Relaxed surfaces of HgCaF4 (P4/mmm)

Miller indices refer to the conventional cell with roughly a = 3.9 Å, c = 5.5 Å. A slab's termination, or an adsorbate's site, needn't be the most stable one. Unless it was free, the lattice is the bulk crystal's, which may come from another functional.

A (101) slab (5 Ca, 20 F and 5 Hg atoms), relaxed in r2SCAN+rVV10:
30
Lattice="3.8669 0 0 0 6.7143 0 0 0 29.2882" pbc="T T F"
F 0 0.003 7.545
F 1.933 3.352 7.531
Ca 1.933 1.112 8.344
Hg 0 4.486 8.285
F 0 2.221 9.074
F 1.933 5.626 9.137
F 1.933 1.103 10.651
F 0 4.515 10.726
Hg 0 2.263 11.48
Ca 1.933 5.607 11.48
F 0 0.005 12.243
F 1.933 3.4 12.299
F 1.933 5.597 13.826
F 0 2.294 13.881
Hg 0 0.033 14.644
Ca 1.933 3.39 14.644
F 0 4.486 15.407
F 1.933 1.183 15.462
F 0 0.061 17.045
F 1.933 3.38 16.989
Ca 1.933 1.173 17.808
Hg 0 4.518 17.808
F 0 2.266 18.562
F 1.933 5.677 18.637
F 1.933 1.154 20.151
F 0 4.559 20.215
Ca 1.933 5.668 20.944
Hg 0 2.295 21.004
F 0 0.063 21.743
F 1.933 3.428 21.758

A (100) slab (8 Ca, 32 F and 8 Hg atoms), relaxed in r2SCAN+rVV10:
48
Lattice="3.8669 0 0 0 10.9778 0 0 0 30.4878" pbc="T T F"
F 0 1.422 7.561
F 0 4.067 7.561
Ca 1.933 2.744 7.768
Hg 0 5.49 9.44
F 1.933 6.752 9.354
F 1.933 9.715 9.354
Hg 0 10.976 9.44
F 1.933 1.437 9.557
F 1.933 4.052 9.557
Ca 1.933 8.233 11.217
F 0 6.912 11.291
F 0 9.555 11.291
F 0 1.411 11.458
Ca 1.933 2.744 11.509
F 0 4.077 11.458
F 1.933 6.907 13.212
F 1.933 9.56 13.212
Hg 0 5.509 13.307
Hg 0 10.958 13.307
F 1.933 1.402 13.401
F 1.933 4.087 13.401
F 0 6.9 15.174
Ca 1.933 8.233 15.154
F 0 9.567 15.174
F 0 1.411 15.313
Ca 1.933 2.744 15.334
F 0 4.078 15.313
F 1.933 6.891 17.086
F 1.933 9.576 17.086
Hg 0 0.02 17.181
Hg 0 5.469 17.181
F 1.933 1.418 17.276
F 1.933 4.071 17.276
F 0 6.9 19.03
Ca 1.933 8.233 18.978
F 0 9.566 19.03
F 0 1.423 19.197
F 0 4.066 19.197
Ca 1.933 2.744 19.271
F 1.933 6.926 20.931
F 1.933 9.54 20.931
Hg 0 0.001 21.048
Hg 0 5.487 21.048
F 1.933 1.263 21.134
F 1.933 4.226 21.134
Ca 1.933 8.233 22.72
F 0 6.911 22.927
F 0 9.556 22.927

A (201) slab (6 Ca, 24 F and 6 Hg atoms), relaxed in r2SCAN+rVV10 with the first 14 atoms held:
36
Lattice="3.8669 0 0 0 11.639 0 0 0 25.9618" pbc="T T F"
F 1.933 5.222 11.157
F 0 11.041 11.157
Ca 1.933 0.661 11.601
F 0 1.921 12.044
F 1.933 7.74 12.044
Hg 0 9.069 12.513
F 0 4.579 12.981
F 1.933 10.399 12.981
Ca 1.933 5.839 13.425
F 1.933 1.278 13.868
F 0 7.098 13.868
Hg 0 2.608 14.336
F 1.933 3.937 14.805
F 0 9.756 14.805
F 0 0.48 7.485
Ca 1.933 1.778 8.098
F 0 2.993 8.298
F 1.933 8.984 8.384
Hg 0 10.263 8.839
F 0 5.923 9.318
F 1.933 11.618 9.379
Ca 1.933 7.12 9.81
F 1.933 2.562 10.215
F 0 8.399 10.223
Hg 0 3.934 10.59
Ca 1.933 10.984 15.305
F 0 0.623 15.683
F 1.933 6.46 15.664
Hg 0 7.799 16.186
F 0 3.42 16.589
F 1.933 9.023 16.608
Ca 1.933 4.654 17.035
F 1.933 0.262 17.589
F 0 5.898 17.551
Hg 0 1.488 17.882
F 1.933 2.77 18.442

A (102) slab (10 Ca, 40 F and 10 Hg atoms), relaxed in r2SCAN+rVV10:
60
Lattice="7.7339 0 0 3.8669 9.4837 0 0 0 26.2708" pbc="T T F"
F 3.867 3.946 7.408
F 3.867 8.192 7.381
Hg 3.867 6.152 7.625
F 7.734 2.805 8.232
Ca 2.046 3.159 8.674
Ca 5.688 3.159 8.674
F 5.766 5.388 8.702
F 9.702 5.388 8.702
F 1.939 0.849 8.81
F 5.795 0.849 8.81
Hg 3.867 9.374 9.535
F 3.867 2.409 9.785
Hg 7.734 9.461 9.831
F 3.867 7.064 9.901
F 7.734 7.22 9.855
F 1.769 3.791 10.84
F 5.965 3.791 10.84
Ca 5.855 6.297 10.792
Ca 9.613 6.297 10.792
F 5.744 8.676 10.932
F 9.724 8.676 10.932
F 3.867 5.352 11.839
F 7.734 0.831 11.979
F 7.734 5.513 11.965
F 3.867 0.788 12.114
Hg 3.867 3.092 12.064
Hg 7.734 3.16 12.191
F 5.776 7.073 13.019
F 9.692 7.073 13.019
Ca 5.745 9.449 13.135
Ca 9.723 9.449 13.135
F 1.909 2.341 13.252
F 5.825 2.341 13.252
Hg 3.867 6.254 14.08
Hg 7.734 6.322 14.207
F 7.734 8.625 14.156
F 3.867 3.901 14.306
F 3.867 8.583 14.291
F 7.734 4.062 14.432
F 1.877 0.738 15.339
F 5.857 0.738 15.339
F 5.636 5.623 15.43
F 9.832 5.623 15.43
Ca 1.988 3.117 15.479
Ca 5.746 3.117 15.479
F 3.867 2.194 16.415
F 7.734 2.35 16.37
Hg 7.734 9.437 16.44
F 7.734 7.005 16.486
Hg 7.734 0.04 16.736
F 5.806 8.564 17.461
F 9.662 8.564 17.461
F 1.899 4.026 17.569
F 5.835 4.026 17.569
Ca 5.913 6.254 17.597
Ca 9.555 6.254 17.597
F 3.867 6.608 18.039
Hg 7.734 3.262 18.646
F 7.734 1.222 18.89
F 7.734 5.468 18.863
